Relaxed crystal structures

LaNi5H6 (P3m1), relaxed in r2SCAN:
{"group": "P3m1", "cell": {"a": 5.343, "c": 4.183}, "sites": [["La", "1a", 0, 0, 0], ["Ni", "1b", "1/3", "2/3", 0.1074], ["Ni", "1c", "2/3", "1/3", 0.1498], ["Ni", "3d", 0.4864, 0.5136, 0.5958], ["H", "3d", 0.5055, 0.4945, 0.983], ["H", "3d", 0.8135, 0.1865, 0.4557]]}

Mn4Ni4H (I4/mmm), relaxed in r2SCAN:
{"group": "I4/mmm", "cell": {"a": 5.701, "c": 6.256}, "sites": [["Mn", "8h", 0.2486, 0.2486, 0], ["Ni", "4e", 0, 0, 0.2678], ["Ni", "4d", 0, 0.5, 0.25], ["H", "2a", 0, 0, 0]]}

LaMnH3 (P4/mmm), relaxed in r2SCAN:
{"group": "P4/mmm", "cell": {"a": 3.901, "c": 3.638}, "sites": [["La", "1a", 0, 0, 0], ["Mn", "1d", 0.5, 0.5, 0.5], ["H", "1c", 0.5, 0.5, 0], ["H", "2e", 0, 0.5, 0.5]]}

LaMnNi2 (Fm-3m), relaxed in r2SCAN:
{"group": "Fm-3m", "cell": {"a": 6.574}, "sites": [["La", "4a", 0, 0, 0], ["Mn", "4b", 0.5, 0.5, 0.5], ["Ni", "8c", 0.25, 0.25, 0.25]]}

Mn5Ni5H (C2/m), relaxed in r2SCAN:
{"group": "C2/m", "cell": {"a": 13.004, "b": 4.058, "c": 5.094, "beta": 109.22}, "sites": [["H", "2a", 0, 0, 0], ["Mn", "2b", 0, 0.5, 0], ["Mn", "4i", 0.2998, 0, 0.2049], ["Mn", "4i", 0.1009, 0, 0.3966], ["Ni", "4i", 0.1062, 0, 0.8895], ["Ni", "4i", 0.2992, 0, 0.7026], ["Ni", "2d", 0, 0.5, 0.5]]}
